Relaxed structures from a DFT study of gaseous Zn(NCO); name: (isocyanato)zinc

They can include metastable forms and fragments. An ion may have rearranged or come apart. Learned potentials proposed many of the starting structures.

The neutral form of Zn(NCO) (1 C, 1 N, 1 O and 1 Zn atoms, doublet), relaxed in ωB97X-D3(BJ):
4
pbc="F F F"
Zn 0.426 0.857 -1.986
O -0.602 -0.445 1.739
C -0.154 -0.274 0.668
N 0.33 -0.138 -0.421

The cation of Zn(NCO) (1 C, 1 N, 1 O and 1 Zn atoms, charge +1, singlet), relaxed in ωB97X-D3(BJ):
4
pbc="F F F"
Zn 0.425 0.688 -1.865
O -0.203 -0.08 1.786
C -0.131 -0.192 0.645
N -0.091 -0.416 -0.566

The anion of Zn(NCO) (1 C, 1 N, 1 O and 1 Zn atoms, charge -1, singlet), relaxed in ωB97X-D3(BJ):
4
pbc="F F F"
Zn -0.654 -1.314 -1.875
O 0.295 0.684 1.796
C 0.215 0.432 0.621
N 0.144 0.198 -0.543
